Relaxed surfaces of Mn2AlSi (I4/mmm)

Miller indices refer to the conventional cell with roughly a = 3.8 Å, c = 7.0 Å. A slab's termination, or an adsorbate's site, needn't be the most stable one. Unless it was free, the lattice is the bulk crystal's, which may come from another functional.

A (112) slab with N added as an adsorbate (Al16Mn32NSi16, net moment 0.4 μB), relaxed in RPBE with the first 32 atoms held:
65
Lattice="5.3489 8.9414 0 -5.3489 8.9414 0 0 0 20.7094" pbc="T T F"
Al -2.674 7.466 5.608
Al 2.674 7.466 5.608
Al -2.674 11.937 5.608
Al 2.674 11.937 5.608
Si 0 3.024 5.834
Si 0 7.495 5.834
Si 0 11.966 5.834
Si 0 16.436 5.834
Mn -1.331 5.233 5.971
Mn 1.331 5.233 5.971
Mn -4.018 9.703 5.971
Mn -1.331 9.703 5.971
Mn 1.331 9.703 5.971
Mn 4.018 9.703 5.971
Mn -1.331 14.174 5.971
Mn 1.331 14.174 5.971
Mn -1.344 3.5 8.007
Mn 1.344 3.5 8.007
Si -2.674 5.778 8.042
Si 2.674 5.778 8.042
Mn -4.005 7.971 8.007
Mn -1.344 7.971 8.007
Mn 1.344 7.971 8.007
Mn 4.005 7.971 8.007
Si -2.674 10.248 8.042
Si 2.674 10.248 8.042
Mn -1.344 12.441 8.007
Mn 1.344 12.441 8.007
Al 0 1.286 8.078
Al 0 5.757 8.078
Al 0 10.227 8.078
Al 0 14.698 8.078
Al -2.674 8.594 10.124
Al 2.674 8.612 10.104
Al 2.674 13.065 10.134
Si 0.011 4.11 10.172
Mn -1.339 6.377 10.184
Mn 1.325 6.387 10.248
Si -0.005 8.57 10.15
Mn -4.024 10.848 10.189
Mn -1.324 10.848 10.189
Mn 1.329 10.852 10.194
Mn 4.02 10.852 10.194
Al -2.674 13.068 10.151
Si -0.011 13.052 10.172
Mn -1.325 15.328 10.248
Mn 1.339 15.319 10.184
Si 0.005 17.511 10.15
Mn -1.331 4.651 12.235
Mn -4.006 9.116 12.221
Mn -1.343 9.116 12.221
Mn 1.332 9.119 12.197
Mn 4.017 9.118 12.197
Mn 1.331 13.592 12.235
Mn 1.385 4.581 12.312
Si -2.674 11.263 12.307
Mn -1.385 13.523 12.312
Si -2.674 6.869 12.353
Si 2.674 7.068 12.404
Si 2.675 11.313 12.365
Al -0.008 2.393 12.592
Al -0.023 6.906 12.569
Al 0.008 11.334 12.592
Al 0.023 15.847 12.569
N 2.675 5.515 13.28

A (112) slab with N added as an adsorbate (Al16Mn32NSi16, net moment 1.1 μB), relaxed in RPBE with the first 32 atoms held:
65
Lattice="5.3489 8.9414 0 -5.3489 8.9414 0 0 0 20.7094" pbc="T T F"
Al -2.674 7.466 5.608
Al 2.674 7.466 5.608
Al -2.674 11.937 5.608
Al 2.674 11.937 5.608
Si 0 3.024 5.834
Si 0 7.495 5.834
Si 0 11.966 5.834
Si 0 16.436 5.834
Mn -1.331 5.233 5.971
Mn 1.331 5.233 5.971
Mn -4.018 9.703 5.971
Mn -1.331 9.703 5.971
Mn 1.331 9.703 5.971
Mn 4.018 9.703 5.971
Mn -1.331 14.174 5.971
Mn 1.331 14.174 5.971
Mn -1.344 3.5 8.007
Mn 1.344 3.5 8.007
Si -2.674 5.778 8.042
Si 2.674 5.778 8.042
Mn -4.005 7.971 8.007
Mn -1.344 7.971 8.007
Mn 1.344 7.971 8.007
Mn 4.005 7.971 8.007
Si -2.674 10.248 8.042
Si 2.674 10.248 8.042
Mn -1.344 12.441 8.007
Mn 1.344 12.441 8.007
Al 0 1.286 8.078
Al 0 5.757 8.078
Al 0 10.227 8.078
Al 0 14.698 8.078
Al -2.674 13.069 10.12
Si 0 13.053 10.149
Al 2.674 13.069 10.12
Si 0 4.089 10.16
Mn -1.317 6.369 10.203
Mn 1.317 6.369 10.203
Al -2.653 8.597 10.159
Si 0 8.604 10.187
Al 2.653 8.597 10.159
Mn -4.015 10.851 10.21
Mn -1.336 10.861 10.185
Mn 1.336 10.861 10.185
Mn 4.015 10.851 10.21
Mn -1.334 15.33 10.185
Mn 1.334 15.33 10.185
Si 0 17.525 10.181
Mn -1.358 4.617 12.221
Mn 1.358 4.617 12.221
Mn -1.342 13.604 12.207
Mn 1.342 13.604 12.207
Si -2.705 6.833 12.329
Si 2.705 6.833 12.329
Mn -3.972 9.122 12.262
Mn 3.972 9.122 12.262
Mn -1.277 9.195 12.318
Mn 1.277 9.195 12.318
Si -2.664 11.343 12.368
Si 2.664 11.343 12.368
Al 0 11.442 12.505
Al 0 2.408 12.607
Al 0 15.835 12.583
Al 0 6.701 12.664
N 0.001 8.432 13.366
